Relaxed point defects in P2O3 (P21)

Each is one defect in a periodic cell, named by the atoms that it adds and removes. Nearby atoms may have rearranged, and its site needn't be the most stable one. Unless it was free, the lattice is the bulk crystal's, which may come from another functional.

One O vacancy (O119P80), relaxed in HSE06+D3(BJ):
199
Lattice="9.7594 -6.7868 -0.2477 9.7594 6.7868 -0.2477 -0.6948 0 21.4839" pbc="T T T"
O 18.329 0.381 -0.455
P 15.887 2.263 -0.389
P 11.006 -4.519 -0.272
O 13.451 0.378 -0.319
P 11.007 2.259 -0.253
O 8.564 0.378 -0.195
O 3.685 0.382 -0.083
P 6.126 2.263 -0.143
O 11.017 -3.009 0.146
P 13.46 -1.133 0.101
P 8.576 -1.133 0.225
O 11.019 3.769 0.163
P 8.58 5.657 0.213
O 6.135 -3.014 0.278
P 3.696 -1.129 0.338
O 6.14 3.773 0.275
O 15.917 1.291 0.668
O 11.033 -5.492 0.783
O 11.035 1.286 0.804
O 6.15 1.291 0.914
O 17.145 -1.147 0.985
O 14.703 -1.151 1.064
O 12.264 -1.149 1.12
O 9.822 -1.15 1.183
O 9.822 5.64 1.176
P 15.934 -2.095 1.297
O 4.941 -1.147 1.297
O 7.383 -1.15 1.25
P 11.05 -2.096 1.421
O 2.504 -1.146 1.362
P 11.05 4.696 1.426
P 6.167 -2.094 1.547
O 13.511 -3.795 1.678
O 13.469 2.952 1.685
O 8.615 -3.792 1.806
O 8.655 2.946 1.801
O 11.086 -2.694 2.738
O 11.085 4.119 2.753
O 6.191 -2.683 2.868
O 6.221 4.101 2.865
P 13.519 2.36 3.007
P 8.659 -4.394 3.123
P 8.676 2.356 3.124
O 14.757 1.426 3.219
O 17.205 1.442 3.163
P 3.779 2.39 3.245
O 9.88 -5.354 3.33
O 12.319 1.415 3.339
O 7.449 1.422 3.401
O 9.89 1.411 3.397
O 2.568 1.433 3.516
O 5.003 1.438 3.471
O 13.528 -1.019 3.701
O 8.707 -1.02 3.831
O 8.67 5.765 3.78
O 3.797 -1.02 3.91
P 16.004 1.363 4.179
P 11.129 -5.421 4.288
O 13.558 -3.509 4.285
O 13.572 3.276 4.279
O 8.712 -3.51 4.412
P 11.13 1.342 4.378
P 6.253 1.361 4.424
O 8.691 3.274 4.396
O 16.016 -0.177 4.49
P 13.547 -2.006 4.75
O 6.256 -0.179 4.739
O 1.375 -0.176 4.849
O 11.14 -0.162 4.759
P 8.698 4.777 4.826
P 8.737 -2.008 4.879
P 3.821 -2.007 4.957
O 16.024 2.265 5.299
O 11.159 -4.523 5.41
O 6.291 2.264 5.542
O 11.156 2.282 5.472
O 14.824 -1.979 5.683
O 12.387 4.816 5.733
O 12.399 -1.981 5.805
P 16.048 -1.006 5.841
O 9.936 4.82 5.796
O 5.051 -1.965 5.936
O 7.498 -1.993 5.86
O 9.928 -1.973 5.888
O 7.512 4.808 5.856
P 6.297 -1.006 6.091
P 1.408 -0.994 6.204
P 11.179 -0.966 6.209
O 16.094 -0.241 7.053
O 6.34 -0.239 7.302
O 1.441 -0.228 7.415
P 13.778 -0.323 9.44
P 18.674 -0.321 9.38
P 13.811 -3.717 9.49
P 12.329 -2.032 9.51
P 12.331 1.39 9.492
P 13.812 3.079 9.488
P 12.309 4.738 9.539
P 8.908 -0.32 9.593
P 7.481 -5.381 9.681
P 8.973 -3.718 9.706
P 7.479 -2.058 9.673
P 3.981 -0.32 9.672
P 7.478 1.42 9.661
P 8.971 3.082 9.706
P 7.48 4.744 9.698
P 2.549 1.411 9.775
P 14.798 -0.319 11.41
P 16.282 1.354 11.425
P 11.444 -1.986 11.538
P 9.958 -0.317 11.545
P 11.448 1.347 11.522
P 5.021 -0.319 11.629
P 11.451 4.796 11.576
P 5.074 -3.717 11.707
P 10.011 -3.711 11.662
P 6.511 -1.99 11.662
P 6.512 1.351 11.652
P 5.073 3.074 11.709
P 10.014 3.067 11.66
P 6.521 4.793 11.69
P 0.199 -0.318 11.833
P 1.692 1.352 11.814
O 12.562 -3.642 14.092
O 12.548 3.122 14.084
O 7.666 -3.65 14.21
O 7.684 3.124 14.205
P 12.599 -4.39 15.314
P 12.595 2.387 15.314
P 7.714 -4.392 15.435
O 16.261 1.414 15.44
P 7.72 2.389 15.435
O 13.834 1.424 15.49
O 8.954 -5.357 15.606
O 8.955 1.42 15.62
O 11.381 1.409 15.57
O 4.074 1.427 15.737
O 6.501 1.415 15.683
O 1.622 1.42 15.803
O 12.609 -1.111 15.891
O 7.737 -1.109 16.012
O 7.728 5.676 16.003
O 2.856 -1.112 16.126
P 15.069 1.388 16.466
P 10.188 -5.396 16.581
P 10.189 1.386 16.596
O 12.634 -3.56 16.664
P 5.311 1.389 16.711
O 12.633 3.228 16.657
O 7.754 -3.558 16.783
O 7.753 3.229 16.779
O 15.075 -0.112 16.91
P 12.639 -2.025 17.001
O 10.196 -0.114 17.042
P 7.762 -2.024 17.121
P 7.759 4.764 17.114
P 2.881 -2.023 17.238
O 5.318 -0.112 17.155
O 0.437 -0.111 17.27
O 15.093 2.382 17.505
O 10.214 -4.404 17.623
O 10.215 2.382 17.633
O 5.339 2.382 17.751
O 11.443 -1.967 18.023
O 13.887 -1.964 17.96
O 11.442 4.826 18.009
O 6.562 -1.964 18.14
O 9.006 -1.967 18.085
O 6.564 4.822 18.137
O 9.007 4.825 18.072
O 4.127 -1.963 18.2
P 15.113 -1.017 18.191
P 10.231 -1.02 18.322
P 10.231 5.774 18.306
P 5.351 -1.016 18.437
O 17.561 0.718 18.439
O 12.682 0.712 18.575
O 7.809 0.712 18.698
O 2.926 0.717 18.811
O 15.151 -0.42 19.51
O 10.267 -0.426 19.642
O 5.386 -0.419 19.755
O 0.508 -0.415 19.871
P 12.718 1.299 19.899
P 7.839 -5.483 20.012
P 7.841 1.298 20.023
P 2.96 1.303 20.135
O 13.947 2.245 20.133
O 9.067 -4.537 20.248
O 11.505 -4.538 20.186
O 11.504 2.242 20.203
O 6.624 -4.539 20.315
O 6.625 2.244 20.317
O 9.069 2.242 20.265
O 4.189 2.247 20.375
O 12.74 -2.099 20.521
O 7.85 -2.099 20.646
O 7.86 4.689 20.636
O 2.972 -2.098 20.761
